Relaxed point defects in Bi4Si3O12 (I-43d)

Each is one defect in a periodic cell, named by the atoms that it adds and removes. Nearby atoms may have rearranged, and its site needn't be the most stable one. Unless it was free, the lattice is the bulk crystal's, which may come from another functional.

One interstitial Cu atom (Bi16CuO48Si12, charge +1), loosely relaxed in r2SCAN:
77
Lattice="0 0 -10.3117 0 10.3117 0 10.3117 0 0" pbc="T T T"
O 1.247 7.134 -9.954
O 9.139 8.407 -9.926
O 8.993 2.136 -9.827
O 1.361 2.988 -9.73
Bi 0.873 0.87 -9.484
Bi 9.461 4.283 -9.495
O 7.136 0.384 -9.101
O 3.209 4.779 -9.135
O 3.011 0.656 -8.978
O 7.349 4.533 -8.986
Si 0.039 7.749 -9.044
Bi 3.456 6.898 -8.65
Bi 6.906 8.571 -8.581
O 5.566 6.378 -8.406
O 4.791 9.111 -8.413
O 9.708 6.536 -8.164
O 0.659 8.967 -8.152
Si 3.904 0.009 -7.767
Si 6.461 5.167 -7.77
O 0.668 1.368 -7.379
O 9.701 3.793 -7.375
O 4.79 1.219 -7.123
O 5.569 3.953 -7.134
Bi 6.906 1.757 -6.959
Bi 3.459 3.441 -6.887
O 7.349 5.807 -6.556
O 3.012 9.669 -6.559
Si 0.039 2.586 -6.492
O 3.225 5.56 -6.391
O 7.132 9.942 -6.435
Bi 9.458 6.049 -6.045
Bi 0.875 9.464 -6.048
O 1.364 7.343 -5.809
O 8.994 8.195 -5.711
O 9.138 1.926 -5.611
O 1.241 3.212 -5.583
Si 2.572 6.44 -5.183
Si 7.69 9.037 -5.2
O 6.469 2.106 -4.839
O 3.936 3.115 -4.744
O 6.452 8.097 -4.709
O 3.78 7.319 -4.515
Bi 4.278 9.407 -4.432
Bi 6.025 5.98 -4.35
O 1.946 5.546 -3.97
Si 5.233 2.601 -3.894
O 8.097 9.973 -3.909
O 8.14 5.799 -3.831
O 2.202 9.667 -3.808
Bi 8.639 1.846 -3.516
Bi 1.745 3.441 -3.458
O 0.408 1.205 -3.268
O 9.92 3.953 -3.245
O 4.823 1.305 -2.966
O 5.796 3.834 -2.991
Si 1.306 0.01 -2.612
Cu 6.461 0.034 -2.618
Si 9.022 5.166 -2.611
O 4.832 9.032 -2.258
O 5.79 6.497 -2.233
O 9.919 6.378 -1.972
O 0.405 9.129 -1.959
Bi 1.748 6.889 -1.765
Bi 8.637 8.49 -1.709
O 2.2 0.665 -1.413
O 8.137 4.531 -1.394
O 8.088 0.359 -1.32
O 1.955 4.786 -1.256
Si 5.234 7.733 -1.331
Bi 6.022 4.354 -0.868
Bi 4.275 0.924 -0.784
O 3.786 3.014 -0.69
O 6.449 2.235 -0.506
O 3.932 7.225 -0.482
O 6.472 8.217 -0.385
Si 7.69 1.292 -0.023
Si 2.571 3.894 -0.036

One interstitial Cu atom (Bi16CuO48Si12, charge +3, atomic moments summing to 1.8 μB), loosely relaxed in r2SCAN:
77
Lattice="0 0 -10.3117 0 10.3117 0 10.3117 0 0" pbc="T T T"
O 8.955 8.185 -9.964
O 9.085 2.228 -9.866
O 1.233 7.297 -9.856
Bi 0.964 0.915 -9.671
O 1.406 2.993 -9.659
Bi 9.467 4.35 -9.49
O 3.216 4.773 -9.09
O 7.542 0.342 -8.973
Si 10.206 7.729 -9.034
O 2.973 0.689 -8.918
O 7.352 4.512 -8.948
Bi 6.759 8.375 -8.653
Bi 3.372 6.872 -8.604
O 5.564 6.367 -8.386
O 4.753 9.133 -8.428
O 9.712 6.485 -8.113
O 0.193 9.069 -8.085
Si 3.864 0.001 -7.738
Si 6.471 5.157 -7.738
Cu 9.023 10.292 -7.708
O 0.187 1.24 -7.393
O 9.701 3.825 -7.36
O 5.564 3.946 -7.093
O 4.75 1.184 -7.048
Bi 3.372 3.446 -6.869
Bi 6.756 1.936 -6.821
O 2.977 9.621 -6.557
O 7.352 5.805 -6.528
O 7.522 9.968 -6.485
Si 10.201 2.579 -6.443
O 3.217 5.544 -6.382
Bi 9.465 5.964 -5.983
O 1.406 7.324 -5.808
Bi 0.976 9.402 -5.79
O 1.229 3.01 -5.622
O 9.078 8.088 -5.616
O 8.952 2.119 -5.51
Si 2.611 6.425 -5.149
Si 7.828 9.017 -5.15
O 3.91 3.219 -4.751
O 6.319 1.923 -4.745
O 6.494 8.189 -4.716
O 3.813 7.326 -4.513
Bi 6.017 6.024 -4.303
Bi 4.359 9.443 -4.293
O 1.93 5.542 -3.959
O 8.326 9.935 -3.905
Si 5.114 2.586 -3.85
O 8.137 5.784 -3.807
O 2.165 9.668 -3.788
Bi 1.707 3.429 -3.455
Bi 8.573 1.752 -3.385
O 0.372 1.208 -3.229
O 9.901 3.924 -3.21
O 4.508 1.356 -2.965
O 5.793 3.779 -2.968
Si 1.253 0 -2.579
Si 9.022 5.154 -2.58
O 5.786 6.526 -2.191
O 4.512 8.957 -2.194
O 9.905 6.38 -1.951
O 0.374 9.1 -1.935
Bi 8.574 8.559 -1.775
Bi 1.709 6.879 -1.709
O 2.161 0.648 -1.369
O 8.137 4.525 -1.354
O 8.325 0.373 -1.25
Si 5.115 7.724 -1.31
O 1.94 4.767 -1.208
Bi 4.353 0.868 -0.863
Bi 6.019 4.281 -0.852
O 3.816 2.985 -0.637
O 6.495 2.117 -0.429
O 3.908 7.098 -0.409
O 6.325 8.382 -0.418
Si 7.834 1.29 -0.001
Si 2.612 3.888 -0.01

One interstitial Cu atom (Bi16CuO48Si12, charge -1), loosely relaxed in r2SCAN:
77
Lattice="0 0 -10.3117 0 10.3117 0 10.3117 0 0" pbc="T T T"
O 1.139 6.799 -9.994
O 9.194 8.353 -9.905
O 8.943 2.248 -9.765
O 1.27 3.096 -9.748
Bi 9.44 4.355 -9.467
Bi 0.79 0.918 -9.311
O 7.19 0.397 -9.081
O 3.201 4.777 -9.103
Si 0.081 7.627 -9.062
O 3.005 0.637 -8.971
O 7.293 4.577 -8.953
Bi 3.343 6.906 -8.59
Bi 6.798 8.491 -8.584
O 5.509 6.411 -8.346
O 4.753 9.106 -8.329
O 1.085 8.626 -8.246
O 9.648 6.528 -8.107
Cu 8.953 0.013 -7.844
Si 3.868 0.041 -7.726
Si 6.41 5.19 -7.725
O 1.056 1.723 -7.255
O 9.61 3.813 -7.345
O 4.783 1.276 -7.151
O 5.527 3.965 -7.103
Bi 3.38 3.457 -6.881
Bi 6.848 1.82 -6.836
O 7.29 5.83 -6.513
O 2.982 9.788 -6.491
Si 0.075 2.721 -6.411
O 3.163 5.588 -6.395
O 7.074 9.946 -6.339
Bi 0.658 9.513 -6.243
Bi 9.454 6.027 -5.978
O 1.227 7.266 -5.737
O 8.905 8.124 -5.738
O 9.219 1.97 -5.543
O 1.148 3.538 -5.489
Si 2.527 6.476 -5.174
Si 7.701 9.038 -5.123
O 3.905 3.185 -4.762
O 6.38 2.028 -4.734
O 3.763 7.399 -4.625
O 6.494 8.148 -4.496
Bi 4.207 9.517 -4.355
Bi 5.966 6.047 -4.303
O 2.059 5.591 -3.872
O 8.353 9.935 -3.925
Si 5.129 2.604 -3.846
O 8.078 5.72 -3.813
O 2.182 9.682 -3.735
Bi 8.625 1.746 -3.428
Bi 1.74 3.485 -3.388
O 0.405 1.241 -3.172
O 9.91 3.939 -3.103
O 4.524 1.385 -2.961
O 5.713 3.842 -2.958
Si 1.296 0.019 -2.553
Si 8.988 5.177 -2.575
O 5.705 6.517 -2.175
O 4.547 8.99 -2.196
O 9.908 6.423 -2.063
O 0.396 9.122 -1.916
Bi 1.739 6.881 -1.786
Bi 8.616 8.601 -1.706
O 2.179 0.656 -1.349
O 8.091 4.631 -1.325
O 2.073 4.776 -1.303
Si 5.123 7.766 -1.301
O 8.333 0.419 -1.236
Bi 4.249 0.841 -0.83
Bi 5.967 4.313 -0.839
O 6.488 2.199 -0.599
O 3.788 2.966 -0.568
O 3.883 7.196 -0.397
O 6.366 8.33 -0.388
Si 7.729 1.323 -0.019
Si 2.563 3.895 -0.012

One interstitial Cu atom (Bi16CuO48Si12, charge -3), loosely relaxed in r2SCAN:
77
Lattice="0 0 -10.3117 0 10.3117 0 10.3117 0 0" pbc="T T T"
Si 2.516 3.909 -10.31
O 1.209 3.061 -9.869
O 9.09 8.42 -9.872
O 6.649 0.387 -9.479
O 8.74 2.106 -9.531
Bi 9.473 4.194 -9.469
Si 0.05 7.511 -9.348
O 1.368 8.424 -9.158
Bi 0.794 0.539 -9.143
O 3.003 4.855 -9.074
O 7.268 4.562 -8.98
O 2.977 0.607 -8.879
Bi 6.87 8.635 -8.619
Bi 3.39 6.99 -8.542
O 5.494 6.392 -8.44
O 4.713 9.058 -8.228
O 9.811 6.597 -8.118
Si 6.42 5.233 -7.768
Si 3.9 0.048 -7.657
Cu 9.101 9.862 -7.599
O 9.619 3.875 -7.275
O 4.855 1.268 -7.189
O 0.972 1.721 -7.226
O 5.548 4.101 -7.008
Bi 7.155 1.392 -6.92
Bi 3.533 3.444 -6.907
O 7.333 5.978 -6.634
Si 0.071 2.751 -6.365
O 3.178 5.569 -6.356
O 3.009 9.854 -6.381
Bi 9.441 6.106 -6.057
Bi 0.819 9.628 -5.971
O 6.614 9.793 -5.865
O 1.362 7.409 -5.768
O 8.846 8.237 -5.816
O 9.226 1.955 -5.516
O 1.121 3.554 -5.429
Si 2.593 6.517 -5.174
Si 7.662 8.962 -4.949
O 3.968 3.087 -4.798
O 6.513 2.003 -4.589
O 3.863 7.41 -4.643
Bi 5.938 5.908 -4.306
Bi 4.31 9.538 -4.24
O 6.784 7.908 -4.09
O 8.022 5.253 -4.001
O 2.075 5.63 -3.89
Si 5.198 2.57 -3.832
O 8.41 9.917 -3.848
O 2.291 9.592 -3.556
Bi 8.634 1.758 -3.399
Bi 1.803 3.452 -3.377
O 0.496 1.227 -3.171
O 5.606 3.893 -2.954
O 4.504 1.403 -2.916
O 10.001 3.883 -2.899
Si 9.001 5.16 -2.701
O 9.869 6.542 -2.67
Si 1.329 0.008 -2.471
O 5.506 6.418 -2.203
O 4.677 9.02 -2.127
Bi 1.635 6.855 -1.865
O 0.383 9.131 -1.868
Bi 8.576 8.626 -1.739
O 2.214 4.757 -1.381
O 8.12 4.891 -1.353
Si 5.113 7.71 -1.278
O 8.374 0.44 -1.245
O 2.184 0.641 -1.247
O 6.616 2.323 -0.886
Bi 4.258 0.878 -0.751
Bi 6.001 4.411 -0.825
O 3.832 2.992 -0.381
O 3.836 7.259 -0.361
O 6.442 8.117 -0.428
Si 7.619 1.317 -0.09
O 0.445 6.364 -0.126

One interstitial Cu atom (Bi16CuO48Si12, charge -2, atomic moments summing to 0.8 μB), loosely relaxed in r2SCAN:
77
Lattice="0 0 -10.3117 0 10.3117 0 10.3117 0 0" pbc="T T T"
O 0.759 6.492 -10.23
O 1.282 3.009 -9.851
O 9.097 8.352 -9.914
O 8.812 2.173 -9.613
Bi 9.452 4.282 -9.445
O 6.745 0.424 -9.344
Bi 0.901 0.772 -9.35
Si 0.074 7.585 -9.227
O 3.112 4.791 -9.101
O 7.307 4.621 -8.979
O 3.032 0.689 -8.917
O 1.263 8.6 -8.816
Bi 3.372 6.962 -8.558
Bi 6.856 8.613 -8.608
O 5.5 6.422 -8.378
O 4.694 9.059 -8.277
O 9.717 6.598 -8.098
Si 6.415 5.221 -7.753
Cu 9.092 10.099 -7.752
Si 3.865 0.028 -7.672
O 0.92 1.625 -7.282
O 9.616 3.824 -7.294
O 4.808 1.228 -7.099
O 5.544 4.005 -7.123
Bi 7.018 1.539 -6.852
Bi 3.482 3.436 -6.913
O 7.301 5.894 -6.559
Si 0.066 2.687 -6.399
O 3.184 5.566 -6.385
O 2.943 9.789 -6.446
O 6.755 9.797 -6.063
Bi 9.435 6.053 -6.019
Bi 0.716 9.53 -6.016
O 1.306 7.336 -5.781
O 8.871 8.128 -5.643
O 9.224 1.943 -5.503
O 1.181 3.453 -5.498
Si 2.555 6.476 -5.187
Si 7.647 8.969 -4.98
O 3.974 3.162 -4.791
O 6.479 2.013 -4.676
O 3.795 7.38 -4.616
Bi 5.927 5.945 -4.301
Bi 4.283 9.493 -4.297
O 6.582 8.017 -4.208
Si 5.19 2.582 -3.857
O 8.026 5.445 -3.916
O 2.028 5.58 -3.919
O 8.336 9.936 -3.856
O 2.271 9.636 -3.605
Bi 8.645 1.745 -3.387
Bi 1.791 3.443 -3.411
O 0.461 1.222 -3.121
O 4.531 1.386 -2.961
O 5.685 3.859 -2.961
O 9.97 3.887 -3.023
Si 9.006 5.152 -2.651
Si 1.329 10.309 -2.479
O 9.895 6.496 -2.423
O 5.568 6.432 -2.176
O 4.632 9.002 -2.162
O 0.404 9.118 -1.852
Bi 1.692 6.847 -1.824
Bi 8.595 8.606 -1.722
O 2.167 4.731 -1.373
O 8.144 4.761 -1.321
Si 5.109 7.725 -1.282
O 8.374 0.415 -1.211
O 2.203 0.62 -1.246
Bi 4.332 0.859 -0.81
O 6.575 2.265 -0.829
Bi 5.998 4.367 -0.84
O 3.855 2.969 -0.497
O 3.832 7.25 -0.374
O 6.406 8.191 -0.406
Si 7.655 1.318 -0.056
Si 2.572 3.879 -0.026

One interstitial Cu atom (Bi16CuO48Si12, atomic moments summing to 0.7 μB), loosely relaxed in r2SCAN:
77
Lattice="0 0 -10.3117 0 10.3117 0 10.3117 0 0" pbc="T T T"
O 1.182 6.952 -9.95
O 9.139 8.363 -9.907
O 8.961 2.247 -9.761
O 1.305 3.045 -9.722
Bi 9.443 4.354 -9.473
Bi 0.822 0.908 -9.396
O 7.254 0.377 -9.064
O 3.179 4.781 -9.093
O 2.989 0.645 -8.964
O 7.307 4.562 -8.95
Si 0.038 7.687 -9.042
Bi 3.36 6.893 -8.601
Bi 6.807 8.485 -8.611
O 5.514 6.399 -8.357
O 4.755 9.117 -8.353
O 0.877 8.805 -8.195
O 9.655 6.538 -8.113
Si 3.862 0.029 -7.733
Cu 8.907 0.027 -7.737
Si 6.417 5.183 -7.733
O 9.652 3.827 -7.353
O 0.864 1.554 -7.277
O 4.761 1.249 -7.118
O 5.52 3.967 -7.106
Bi 3.37 3.468 -6.87
Bi 6.815 1.871 -6.847
O 7.306 5.812 -6.518
O 2.985 9.732 -6.503
Si 0.036 2.677 -6.427
O 3.167 5.583 -6.384
O 7.225 9.979 -6.391
Bi 0.809 9.461 -6.08
Bi 9.44 6.015 -5.995
O 1.299 7.32 -5.745
O 8.951 8.118 -5.718
O 9.137 2.005 -5.556
O 1.185 3.403 -5.519
Si 2.558 6.472 -5.154
Si 7.741 9.044 -5.139
O 3.91 3.21 -4.758
O 6.359 2.003 -4.747
O 3.788 7.378 -4.574
O 6.484 8.175 -4.572
Bi 5.986 6.053 -4.305
Bi 4.259 9.501 -4.315
O 2.005 5.583 -3.896
O 8.352 9.933 -3.915
Si 5.127 2.606 -3.85
O 8.102 5.76 -3.813
O 2.168 9.705 -3.787
Bi 8.602 1.754 -3.427
Bi 1.726 3.472 -3.393
O 0.393 1.241 -3.205
O 9.907 3.948 -3.143
O 4.521 1.38 -2.968
O 5.742 3.827 -2.962
Si 1.284 0.024 -2.576
Si 8.996 5.179 -2.576
O 5.738 6.531 -2.185
O 4.527 8.983 -2.19
O 9.903 6.412 -2.008
O 0.391 9.122 -1.944
Bi 1.723 6.887 -1.763
Bi 8.601 8.609 -1.722
O 2.166 0.654 -1.361
O 8.101 4.595 -1.341
O 2.007 4.778 -1.265
Si 5.125 7.758 -1.303
O 8.338 0.43 -1.244
Bi 4.261 0.862 -0.843
Bi 5.984 4.307 -0.843
O 6.475 2.182 -0.554
O 3.788 2.983 -0.591
O 3.902 7.162 -0.399
O 6.358 8.357 -0.402
Si 7.745 1.319 -0.011
Si 2.562 3.891 -0.007

One interstitial Cu atom (Bi16CuO48Si12, charge +2, atomic moments summing to 1 μB), loosely relaxed in r2SCAN:
77
Lattice="0 0 -10.3117 0 10.3117 0 10.3117 0 0" pbc="T T T"
O 9.086 2.265 -9.969
O 1.207 7.156 -9.906
O 9.094 8.512 -9.785
Bi 1.01 0.988 -9.709
O 1.432 3.051 -9.667
Bi 9.453 4.366 -9.49
O 3.292 4.784 -9.153
O 7.526 0.405 -8.999
O 7.335 4.581 -8.98
Si 10.301 7.699 -8.992
O 2.99 0.73 -8.911
Bi 3.363 6.861 -8.613
Bi 6.704 8.409 -8.533
O 4.71 9.136 -8.382
Cu 9.218 10.06 -8.35
O 5.543 6.406 -8.335
O 9.659 6.486 -8.141
O 0.466 8.96 -8.03
Si 3.846 0.041 -7.706
Si 6.462 5.168 -7.733
O 0.115 1.2 -7.51
O 9.646 3.787 -7.373
O 4.774 1.208 -7.057
O 5.581 3.959 -7.094
Bi 3.46 3.424 -6.905
Bi 6.882 1.776 -6.815
Si 10.182 2.508 -6.518
O 7.344 5.832 -6.532
O 2.951 9.706 -6.512
O 3.178 5.549 -6.422
O 7.328 9.936 -6.423
Bi 9.446 5.981 -5.981
O 1.391 7.353 -5.806
Bi 0.906 9.435 -5.828
O 1.223 2.921 -5.694
O 9.028 8.104 -5.67
O 8.979 2.033 -5.524
Si 2.586 6.427 -5.179
Si 7.776 9.014 -5.145
O 3.933 3.209 -4.776
O 6.362 1.925 -4.729
O 6.485 8.146 -4.634
O 3.798 7.3 -4.514
Bi 6.014 6.009 -4.297
Bi 4.342 9.421 -4.297
O 1.897 5.522 -4.007
Si 5.138 2.58 -3.867
O 8.324 9.881 -3.864
O 8.146 5.796 -3.82
O 2.168 9.617 -3.764
Bi 1.689 3.389 -3.546
Bi 8.565 1.748 -3.407
O 0.38 1.19 -3.236
O 9.895 3.925 -3.24
O 4.516 1.351 -2.988
O 5.785 3.779 -2.97
Si 9.02 5.151 -2.594
Si 1.273 10.307 -2.58
O 5.8 6.525 -2.173
O 4.599 8.976 -2.186
O 9.906 6.363 -1.94
O 0.376 9.13 -1.889
Bi 1.708 6.852 -1.765
Bi 8.57 8.636 -1.749
O 2.198 0.667 -1.398
O 8.121 4.526 -1.382
O 8.257 0.404 -1.28
O 1.987 4.763 -1.269
Si 5.151 7.732 -1.285
Bi 4.386 0.873 -0.891
Bi 6.009 4.317 -0.861
O 3.824 2.974 -0.672
O 6.465 2.156 -0.449
O 3.906 7.137 -0.415
O 6.357 8.337 -0.347
Si 2.646 3.907 -0.053
Si 7.807 1.34 -0.029

One interstitial Ag atom (AgBi16O48Si12, charge +1), relaxed in r2SCAN:
77
Lattice="0 0 -10.3117 0 10.3117 0 10.3117 0 0" pbc="T T T"
O 1.263 7.124 -9.96
O 9.128 8.338 -9.943
O 8.995 2.178 -9.737
O 1.366 2.983 -9.74
Bi 0.827 0.874 -9.494
Bi 9.485 4.319 -9.504
O 7.139 0.405 -9.113
O 3.197 4.774 -9.122
Si 0.047 7.726 -9.056
O 2.984 0.634 -9.001
O 7.364 4.551 -9.003
Bi 3.452 6.886 -8.627
Bi 6.884 8.594 -8.625
O 5.573 6.387 -8.396
O 4.77 9.104 -8.408
O 9.741 6.504 -8.173
O 0.645 8.961 -8.173
Si 3.88 0.007 -7.781
Si 6.467 5.164 -7.781
O 0.649 1.369 -7.385
O 9.75 3.829 -7.392
O 5.571 3.941 -7.169
O 4.766 1.223 -7.149
Bi 6.881 1.731 -6.934
Bi 3.45 3.444 -6.934
O 7.36 5.78 -6.558
O 2.981 9.689 -6.565
Si 0.049 2.606 -6.505
O 3.179 5.555 -6.447
O 7.114 9.918 -6.438
Bi 9.482 6.012 -6.062
Bi 0.826 9.458 -6.065
O 1.357 7.347 -5.807
O 8.986 8.154 -5.839
O 9.125 1.998 -5.623
O 1.263 3.206 -5.597
Si 2.579 6.441 -5.219
Si 7.755 9.035 -5.225
O 6.404 1.996 -4.806
O 3.947 3.214 -4.794
O 3.817 7.329 -4.625
O 6.543 8.14 -4.592
Bi 4.233 9.425 -4.462
Bi 6.054 6.011 -4.345
O 1.995 5.561 -3.976
O 8.358 9.959 -4.009
Si 5.183 2.612 -3.912
O 8.17 5.794 -3.836
O 2.181 9.667 -3.843
Bi 8.711 1.845 -3.526
Bi 1.803 3.451 -3.49
O 0.451 1.227 -3.284
O 9.96 3.947 -3.253
O 4.59 1.387 -2.991
O 5.807 3.827 -3.021
Si 1.314 0.009 -2.626
Ag 6.473 0.012 -2.629
Si 9.06 5.163 -2.623
O 4.597 8.941 -2.264
O 5.802 6.496 -2.221
O 9.955 6.381 -1.99
O 0.448 9.102 -1.975
Bi 1.799 6.879 -1.758
Bi 8.708 8.488 -1.726
O 2.18 0.662 -1.408
O 8.169 4.529 -1.412
O 1.983 4.768 -1.269
Si 5.183 7.718 -1.337
O 8.348 0.373 -1.248
Bi 6.054 4.315 -0.897
Bi 4.233 0.904 -0.793
O 6.534 2.187 -0.634
O 3.811 3.001 -0.641
O 3.939 7.129 -0.456
O 6.403 8.334 -0.441
Si 7.758 1.294 -0.022
Si 2.581 3.889 -0.031

One interstitial Ag atom (AgBi16O48Si12, charge +3), relaxed in r2SCAN:
77
Lattice="0 0 -10.3117 0 10.3117 0 10.3117 0 0" pbc="T T T"
O 1.253 7.276 -9.881
O 9.004 8.267 -9.944
Bi 1.087 0.829 -9.713
O 1.374 2.943 -9.745
O 8.927 2.118 -9.592
Bi 9.443 4.353 -9.42
O 7.21 0.305 -9.132
O 3.137 4.77 -9.06
Si 10.249 7.742 -9.033
O 3.049 0.666 -8.946
O 7.34 4.511 -8.923
Bi 3.368 6.885 -8.607
Bi 6.794 8.38 -8.618
O 5.544 6.358 -8.408
O 4.768 9.093 -8.357
O 9.716 6.441 -8.177
O 0.337 9.013 -8.071
Ag 8.976 0.501 -7.987
Si 6.432 5.159 -7.73
Si 3.868 10.285 -7.707
O 0.456 1.339 -7.277
O 9.744 3.857 -7.332
O 5.516 3.961 -7.087
O 4.7 1.169 -6.974
Bi 6.693 1.934 -6.769
Bi 3.33 3.48 -6.846
O 2.932 9.597 -6.57
O 7.32 5.813 -6.528
O 7.397 10.021 -6.463
Si 10.276 2.652 -6.373
O 3.19 5.578 -6.379
Bi 9.439 6.006 -5.981
Bi 0.877 9.397 -5.9
O 1.336 7.305 -5.753
O 9.01 8.116 -5.708
O 9.004 2.136 -5.515
O 1.242 3.196 -5.537
Si 7.799 9.074 -5.172
Si 2.59 6.448 -5.133
O 6.328 1.989 -4.7
O 3.906 3.268 -4.748
O 6.494 8.228 -4.668
O 3.81 7.357 -4.539
Bi 6.014 6.08 -4.315
Bi 4.31 9.475 -4.309
O 1.982 5.571 -3.9
O 8.391 9.953 -3.937
Si 5.099 2.646 -3.837
O 8.149 5.795 -3.813
O 2.158 9.68 -3.803
Bi 8.598 1.764 -3.393
Bi 1.734 3.469 -3.373
O 0.405 1.254 -3.195
O 9.926 3.96 -3.167
O 4.479 1.409 -2.973
O 5.745 3.858 -2.96
Si 1.27 0.012 -2.595
Si 9.031 5.186 -2.566
O 5.792 6.551 -2.187
O 4.536 8.992 -2.191
O 9.903 6.422 -1.939
O 0.391 9.13 -1.918
Bi 8.598 8.575 -1.763
Bi 1.723 6.909 -1.72
O 2.201 0.625 -1.366
O 8.388 0.429 -1.263
O 8.131 4.573 -1.338
Si 5.126 7.756 -1.301
O 1.929 4.792 -1.196
Bi 4.401 0.898 -0.893
Bi 6 4.375 -0.877
O 6.504 2.187 -0.59
O 3.821 3.014 -0.626
O 3.913 7.11 -0.416
O 6.337 8.377 -0.395
Si 7.729 1.28 -0.064
Si 2.589 3.89 -0.008

One interstitial Ag atom (AgBi16O48Si12, charge -1), loosely relaxed in r2SCAN:
77
Lattice="0 0 -10.3117 0 10.3117 0 10.3117 0 0" pbc="T T T"
O 1.172 6.884 -9.97
O 9.183 8.326 -9.943
O 1.291 3.063 -9.776
O 8.845 2.238 -9.741
Bi 9.391 4.34 -9.463
Bi 0.869 0.938 -9.417
O 6.765 0.489 -9.333
O 3.173 4.785 -9.085
Si 0.063 7.652 -9.051
O 2.997 0.631 -8.975
O 7.281 4.568 -8.958
Bi 3.408 6.92 -8.571
Bi 6.863 8.657 -8.642
O 5.509 6.404 -8.338
O 4.731 9.094 -8.335
O 0.951 8.724 -8.189
O 9.648 6.523 -8.118
Si 3.86 0.022 -7.731
Ag 9.021 0.047 -7.727
Si 6.392 5.178 -7.732
O 0.968 1.645 -7.281
O 9.621 3.821 -7.339
O 4.725 1.263 -7.118
O 5.505 3.954 -7.124
Bi 3.392 3.445 -6.898
Bi 6.848 1.738 -6.827
O 7.283 5.787 -6.507
O 2.994 9.723 -6.489
Si 0.065 2.703 -6.415
O 3.179 5.58 -6.379
O 6.786 9.897 -6.139
Bi 9.39 6.017 -5.997
Bi 0.867 9.412 -6.05
O 1.288 7.293 -5.687
O 8.842 8.127 -5.742
O 9.207 2.002 -5.517
O 1.169 3.489 -5.501
Si 2.58 6.456 -5.143
Si 7.657 9.022 -5.062
O 3.897 3.145 -4.785
O 6.425 2.086 -4.705
O 3.807 7.386 -4.598
Bi 5.961 6.005 -4.288
O 6.535 8.109 -4.304
Bi 4.312 9.496 -4.306
Si 5.134 2.615 -3.857
O 2.077 5.573 -3.867
O 8.384 9.947 -3.926
O 8.091 5.667 -3.833
O 2.201 9.727 -3.802
Bi 8.626 1.759 -3.418
Bi 1.753 3.464 -3.396
O 0.424 1.245 -3.179
O 9.931 3.924 -3.066
O 4.553 1.371 -2.981
O 5.629 3.895 -2.974
Si 1.324 0.027 -2.572
Si 9.015 5.182 -2.58
O 5.656 6.482 -2.178
O 4.538 8.987 -2.174
O 9.944 6.435 -2.106
O 0.434 9.12 -1.948
Bi 1.765 6.893 -1.76
Bi 8.627 8.592 -1.738
O 2.213 0.649 -1.36
O 8.099 4.703 -1.319
O 2.074 4.781 -1.286
Si 5.141 7.754 -1.296
O 8.377 0.404 -1.224
O 6.544 2.259 -0.873
Bi 5.965 4.366 -0.865
Bi 4.32 0.867 -0.847
O 3.818 2.977 -0.542
O 6.424 8.303 -0.451
O 3.91 7.205 -0.371
Si 7.655 1.345 -0.1
Si 2.581 3.902 -0.007

One interstitial Ag atom (AgBi16O48Si12, charge -3), relaxed in r2SCAN:
77
Lattice="0 0 -10.3117 0 10.3117 0 10.3117 0 0" pbc="T T T"
O 1.237 3.005 -9.918
O 9.083 8.36 -9.897
O 6.579 0.387 -9.579
O 8.73 2.117 -9.584
Bi 9.434 4.221 -9.459
Bi 0.915 0.711 -9.278
Si 0.054 7.489 -9.343
O 2.935 4.856 -9.061
O 1.366 8.397 -9.125
O 7.279 4.569 -8.991
O 3.035 0.646 -8.878
Bi 6.849 8.652 -8.622
O 5.463 6.353 -8.47
Bi 3.362 7.004 -8.543
O 4.697 9.054 -8.2
O 9.791 6.554 -8.129
Si 6.399 5.222 -7.784
Ag 9.116 10.006 -7.704
Si 3.893 0.043 -7.627
O 0.998 1.776 -7.293
O 9.561 3.845 -7.27
O 4.841 1.258 -7.128
O 5.54 4.049 -7.07
Bi 3.498 3.459 -6.915
Bi 7.059 1.489 -6.843
O 7.302 5.954 -6.632
Si 0.072 2.741 -6.386
O 2.993 9.852 -6.365
O 3.221 5.567 -6.342
Bi 9.413 6.069 -6.052
Bi 0.812 9.559 -5.924
O 1.369 7.372 -5.793
O 6.648 9.815 -5.849
O 8.841 8.161 -5.716
O 9.272 1.911 -5.511
O 1.123 3.561 -5.456
Si 2.601 6.506 -5.172
Si 7.661 8.955 -4.923
O 3.966 3.108 -4.806
O 6.503 2.007 -4.555
O 3.855 7.413 -4.629
Bi 5.916 5.927 -4.304
Bi 4.332 9.535 -4.232
O 6.715 7.943 -4.076
O 8.01 5.286 -3.987
O 2.077 5.623 -3.892
Si 5.179 2.589 -3.824
O 8.427 9.908 -3.836
O 2.336 9.567 -3.488
Bi 8.675 1.732 -3.383
Bi 1.806 3.457 -3.394
O 0.526 1.217 -3.126
O 5.582 3.915 -2.955
O 4.469 1.426 -2.921
O 9.999 3.886 -2.921
Si 9.005 5.165 -2.702
O 9.881 6.54 -2.664
Si 1.351 10.299 -2.434
O 5.471 6.42 -2.2
O 4.723 9.05 -2.115
Bi 1.642 6.854 -1.855
O 0.395 9.116 -1.841
Bi 8.578 8.599 -1.728
O 2.234 4.74 -1.389
O 8.385 0.425 -1.257
O 8.133 4.896 -1.346
Si 5.115 7.72 -1.272
O 2.195 0.614 -1.188
O 6.621 2.328 -0.944
Bi 4.328 0.885 -0.761
Bi 5.999 4.419 -0.834
O 3.824 7.301 -0.358
O 6.457 8.088 -0.431
O 3.874 3.007 -0.346
Si 7.608 1.315 -0.126
O 0.468 6.341 -0.12
Si 2.535 3.902 -0.007
